Relaxed structures from a DFT study of SiH3SiH adsorbed on Si-terminated TaSi2(10-12)

They can include metastable forms and reference structures, such as a clean host or a free molecule. Learned potentials proposed many of the starting structures, and made any amorphous part.

A slab (H4Si62Ta27), relaxed in rev-vdW-DF2 with the first 45 atoms held:
93
Lattice="14.3049 0 0 -4.6427 10.6756 0 0 0 25" pbc="T T F"
Si 10.787 1.638 6
Si 6.519 2.264 6.038
Si -0.298 5.197 6
Si 9.74 5.822 6.038
Si 2.923 8.755 6
Si -1.344 9.381 6.038
Si 13.721 0.529 6.488
Si 2.636 4.087 6.488
Si 5.857 7.646 6.488
Ta 8.317 0.564 6.88
Si 4.068 1.101 6.86
Ta 11.538 4.123 6.88
Si 7.289 4.66 6.86
Ta 0.454 7.681 6.88
Si 10.509 8.218 6.86
Ta 0.257 3.004 7.31
Ta 3.478 6.563 7.31
Ta 6.698 10.121 7.31
Ta 1.67 0.107 7.74
Ta 4.891 3.665 7.74
Ta 8.112 7.224 7.74
Si 9.069 3.049 7.759
Si -2.015 6.607 7.759
Si 1.205 10.166 7.759
Si 12.182 1.921 8.132
Si 1.098 5.48 8.132
Si 4.319 9.038 8.132
Si 6.761 2.045 8.581
Si 2.493 2.671 8.62
Si 9.981 5.604 8.581
Si 5.714 6.229 8.62
Si -1.103 9.162 8.581
Si 8.935 9.788 8.62
Si 9.695 0.936 9.069
Si -1.389 4.494 9.069
Si 1.831 8.053 9.069
Si 0.042 1.508 9.442
Si 3.263 5.067 9.442
Si 6.483 8.625 9.442
Ta 4.291 0.971 9.461
Ta 7.512 4.53 9.461
Ta 10.733 8.088 9.461
Ta 10.536 3.411 9.891
Ta -0.548 6.97 9.891
Ta 2.672 10.528 9.891
Ta 11.952 0.51 10.296
Si 5.025 3.435 10.301
Ta 0.861 4.077 10.305
Si 8.291 7.016 10.331
Ta 4.088 7.636 10.297
Si -2.817 10.558 10.316
Si 8.183 2.313 10.689
Si 11.391 5.886 10.73
Si 0.313 9.447 10.687
Si 12.782 3.078 11.161
Si 5.903 5.997 11.231
Si 1.697 6.641 11.158
Si 9.136 9.548 11.248
Si 4.903 10.194 11.16
Si 2.696 2.456 11.263
Si 5.647 1.353 11.711
Si 8.853 4.891 11.707
Si -2.204 8.464 11.713
Ta 0.278 1.403 12.03
Ta 3.5 4.966 12.022
Ta 6.706 8.555 12.008
Si 10.433 1.891 12.183
Si -0.669 5.471 12.196
Si 2.527 9.03 12.203
Ta 3.338 0.228 12.393
Ta 6.533 3.765 12.388
Ta 9.78 7.323 12.519
Ta 7.916 0.892 12.821
Ta 0.067 8.043 12.824
Si 12.197 0.244 12.943
Si 1.133 3.835 12.948
Ta 11.143 4.497 12.927
Si 4.331 7.384 12.938
Si 7.283 6.403 13.242
Si -3.697 9.831 13.195
Si 4.149 2.669 13.254
Si 12.766 2.6 13.559
Si 8.799 3.227 13.633
Si 1.694 6.222 13.561
Si -2.094 6.893 13.628
Si 4.884 9.749 13.579
Si 1.02 10.444 13.632
H 9.568 7.422 14.388
Si 9.508 5.67 14.631
Si 7.204 4.691 14.76
H 11.083 4.851 14.761
H 9.703 5.959 16.09
H 6.797 4.672 16.196

A slab (H4Si62Ta27), relaxed in rev-vdW-DF2 with the first 45 atoms held:
93
Lattice="14.3049 0 0 -4.6427 10.6756 0 0 0 25" pbc="T T F"
Si 10.787 1.638 6
Si 6.519 2.264 6.038
Si -0.298 5.197 6
Si 9.74 5.822 6.038
Si 2.923 8.755 6
Si -1.344 9.381 6.038
Si 13.721 0.529 6.488
Si 2.636 4.087 6.488
Si 5.857 7.646 6.488
Ta 8.317 0.564 6.88
Si 4.068 1.101 6.86
Ta 11.538 4.123 6.88
Si 7.289 4.66 6.86
Ta 0.454 7.681 6.88
Si 10.509 8.218 6.86
Ta 0.257 3.004 7.31
Ta 3.478 6.563 7.31
Ta 6.698 10.121 7.31
Ta 1.67 0.107 7.74
Ta 4.891 3.665 7.74
Ta 8.112 7.224 7.74
Si 9.069 3.049 7.759
Si -2.015 6.607 7.759
Si 1.205 10.166 7.759
Si 12.182 1.921 8.132
Si 1.098 5.48 8.132
Si 4.319 9.038 8.132
Si 6.761 2.045 8.581
Si 2.493 2.671 8.62
Si 9.981 5.604 8.581
Si 5.714 6.229 8.62
Si -1.103 9.162 8.581
Si 8.935 9.788 8.62
Si 9.695 0.936 9.069
Si -1.389 4.494 9.069
Si 1.831 8.053 9.069
Si 0.042 1.508 9.442
Si 3.263 5.067 9.442
Si 6.483 8.625 9.442
Ta 4.291 0.971 9.461
Ta 7.512 4.53 9.461
Ta 10.733 8.088 9.461
Ta 10.536 3.411 9.891
Ta -0.548 6.97 9.891
Ta 2.672 10.528 9.891
Ta 11.943 0.502 10.314
Si 5.048 3.441 10.314
Ta 0.868 4.071 10.3
Si 8.261 6.995 10.301
Ta 4.081 7.628 10.292
Si -2.806 10.569 10.36
Si 8.183 2.326 10.696
Si 11.408 5.884 10.693
Si 0.323 9.432 10.69
Si 2.732 2.461 11.22
Si 12.781 3.077 11.175
Si 1.687 6.634 11.165
Si 9.204 9.584 11.164
Si 4.919 10.181 11.16
Si 5.914 6.016 11.259
Si 5.67 1.349 11.711
Si 8.867 4.902 11.715
Si -2.233 8.485 11.72
Ta 0.282 1.397 12.035
Ta 3.5 4.967 12.033
Ta 6.745 8.513 12.04
Si 10.389 1.942 12.193
Si -0.694 5.494 12.212
Si 2.545 9.032 12.201
Ta 3.39 0.253 12.422
Ta 6.545 3.784 12.385
Ta 9.741 7.308 12.363
Ta 7.932 0.914 12.842
Ta 11.14 4.469 12.831
Ta 0.04 8.053 12.844
Si 1.09 3.877 12.929
Si 4.362 7.408 12.932
Si 12.212 0.277 12.967
Si 4.178 2.68 13.227
Si 7.367 6.188 13.244
Si 12.764 2.644 13.6
Si 8.869 3.31 13.622
Si 1.711 6.259 13.58
Si -2.224 6.858 13.618
Si 9.559 9.611 13.57
Si 4.987 9.827 13.57
Si 1.068 10.426 13.633
Si 1.49 0.63 14.218
H -1.903 10.275 14.167
Si 1.409 1.44 16.407
H 1.898 2.852 16.411
H -0.01 1.411 16.872
H 2.257 0.612 17.314
